Relaxed point defects in CuLiZnTe2 (P-4m2)

Each is one defect in a periodic cell, named by the atoms that it adds and removes. Nearby atoms may have rearranged, and its site needn't be the most stable one. Unless it was free, the lattice is the bulk crystal's, which may come from another functional.

One interstitial H atom (Cu10HLi10Te20Zn10, charge +1), loosely relaxed in r2SCAN:
51
Lattice="4.2945 8.589 -6.3404 4.2945 8.589 6.3404 8.589 -4.2945 -6.3404" pbc="T T T"
H 12.881 4.962 -11.527
Zn 10.716 2.165 -9.487
Zn 10.582 6.477 -9.388
Te 10.748 4.299 -7.914
Te 10.729 8.62 -7.872
Te 15.036 8.613 -7.881
Cu 8.581 0.049 -6.422
Li 6.435 2.148 -6.325
Li 10.739 2.151 -6.32
Cu 8.591 4.27 -6.329
Cu 12.88 4.308 -6.303
Li 6.493 6.416 -6.317
Li 10.755 6.447 -6.305
Cu 8.592 8.57 -6.275
Cu 12.883 8.598 -6.287
Li 15.002 10.743 -6.285
Te 8.588 2.112 -4.721
Te 4.308 6.406 -4.709
Te 8.608 6.412 -4.713
Te 12.892 6.444 -4.711
Te 8.591 10.739 -4.727
Te 12.875 10.745 -4.707
Te 8.582 -1.903 -4.546
Zn 10.748 2.135 -3.158
Zn 10.758 6.452 -3.152
Zn 6.432 2.155 -3.141
Zn 6.482 6.459 -3.138
Zn 10.734 10.739 -3.146
Zn 6.58 10.764 -3.05
Te 2.187 -0.005 -1.576
Te 2.167 4.301 -1.591
Te 6.438 4.307 -1.582
Te 10.701 4.292 -1.578
Te 6.428 8.597 -1.57
Te 10.704 8.588 -1.587
Te 10.739 12.878 -1.583
Cu 8.59 16.841 -0.198
Li 2.143 2.167 0.022
Li 6.45 2.194 0.035
Cu 4.295 4.304 0.024
Cu 8.568 4.301 0.039
Li 6.423 6.44 0.016
Li 10.728 6.453 0.024
Cu 8.574 8.613 0.026
Li 6.442 10.736 0.039
Cu 8.606 12.875 0.011
Te 4.293 6.449 1.618
Te 8.575 6.459 1.609
Te 8.593 10.749 1.623
Zn 6.429 6.424 3.185
Zn 6.442 10.741 3.185

One interstitial H atom (Cu10HLi10Te20Zn10, charge -1), relaxed in r2SCAN:
51
Lattice="4.2945 8.589 -6.3404 4.2945 8.589 6.3404 8.589 -4.2945 -6.3404" pbc="T T T"
Zn 10.73 2.131 -9.509
Zn 10.748 6.42 -9.489
Te 10.786 8.585 -7.966
Te 10.757 4.272 -7.915
Cu 8.577 0.043 -6.356
Cu 8.595 4.254 -6.354
Li 10.786 6.473 -6.361
Cu 8.704 8.587 -6.363
Cu 12.944 8.59 -6.377
Li 15.006 10.655 -6.449
Li 10.75 2.129 -6.313
Li 6.432 2.15 -6.309
Li 6.433 6.409 -6.311
Cu 12.812 4.291 -6.21
Te 8.525 -2.103 -4.782
Te 4.225 6.413 -4.78
Te 8.645 6.402 -4.778
Te 8.687 10.764 -4.779
Te 8.59 2.147 -4.742
Te 12.882 6.469 -4.697
Te 12.901 10.728 -4.748
H 6.447 8.672 -4.552
Zn 6.432 7.281 -3.591
Zn 6.457 10.038 -3.51
Zn 10.723 6.456 -3.152
Zn 10.77 10.734 -3.179
Zn 10.724 2.087 -3.129
Zn 6.459 2.202 -3.122
Te 6.453 4.356 -1.67
Te 6.445 12.801 -1.678
Te 2.15 -0.008 -1.554
Te 2.149 4.283 -1.579
Te 10.692 4.288 -1.629
Te 10.715 8.601 -1.576
Te 10.743 12.871 -1.59
Te 6.444 8.58 -1.3
Li 6.497 2.222 -0.103
Cu 4.356 4.304 -0.055
Cu 8.543 12.863 -0.058
Cu 8.537 4.28 -0.034
Cu 12.774 4.303 -0.025
Li 6.439 6.298 0.043
Li 10.684 6.402 -0.023
Li 6.45 10.857 0.045
Li 2.171 2.134 0.055
Cu 8.658 8.589 0.132
Te 4.285 6.415 1.64
Te 8.594 6.405 1.643
Te 8.602 10.755 1.642
Zn 6.437 6.456 3.201
Zn 6.448 10.708 3.201

One interstitial H atom (Cu10HLi10Te20Zn10, atomic moments summing to 0.7 μB), loosely relaxed in r2SCAN:
51
Lattice="4.2945 8.589 -6.3404 4.2945 8.589 6.3404 8.589 -4.2945 -6.3404" pbc="T T T"
Zn 10.713 2.066 -9.455
Zn 10.655 6.481 -9.407
Te 10.761 4.286 -7.939
Te 10.682 8.645 -7.816
Cu 8.583 0.188 -6.361
Cu 8.603 4.403 -6.379
Li 10.759 2.134 -6.323
Cu 12.879 4.299 -6.313
Li 6.452 6.39 -6.336
Li 10.748 6.425 -6.319
Cu 8.545 8.642 -6.286
Cu 12.88 8.601 -6.281
Li 14.987 10.78 -6.253
Li 10.695 10.795 -6.248
H 8.604 -3.339 -5.723
Te 8.589 2.343 -4.747
Te 4.298 6.412 -4.71
Te 12.881 6.436 -4.705
Te 8.585 6.504 -4.728
Te 12.851 10.721 -4.675
Te 8.509 10.773 -4.736
Te 8.59 -1.43 -4.277
Zn 10.743 2.086 -3.177
Zn 6.455 6.452 -3.151
Zn 6.453 2.144 -3.136
Zn 10.72 6.428 -3.147
Zn 10.651 10.637 -3.136
Zn 6.505 10.771 -3.043
Te 2.22 -0.086 -1.665
Te 10.659 4.235 -1.649
Te 6.431 4.3 -1.578
Te 6.432 8.589 -1.566
Te 10.743 12.847 -1.606
Te 2.149 4.228 -1.518
Te 10.721 8.518 -1.522
Te 6.502 12.927 -1.472
Cu 8.575 4.238 0.018
Cu 4.304 4.329 0.032
Li 6.466 6.433 0.032
Cu 8.569 8.59 0.032
Li 6.442 10.727 0.04
Li 10.726 10.712 0.002
Cu 8.644 12.875 0.052
Li 1.659 1.853 0.193
Li 11.266 6.168 0.176
Te 8.675 6.41 1.54
Te 4.316 6.451 1.615
Te 8.601 10.723 1.63
Zn 6.532 6.354 3.109
Zn 6.442 10.71 3.199
Cu 4.298 8.289 6.068
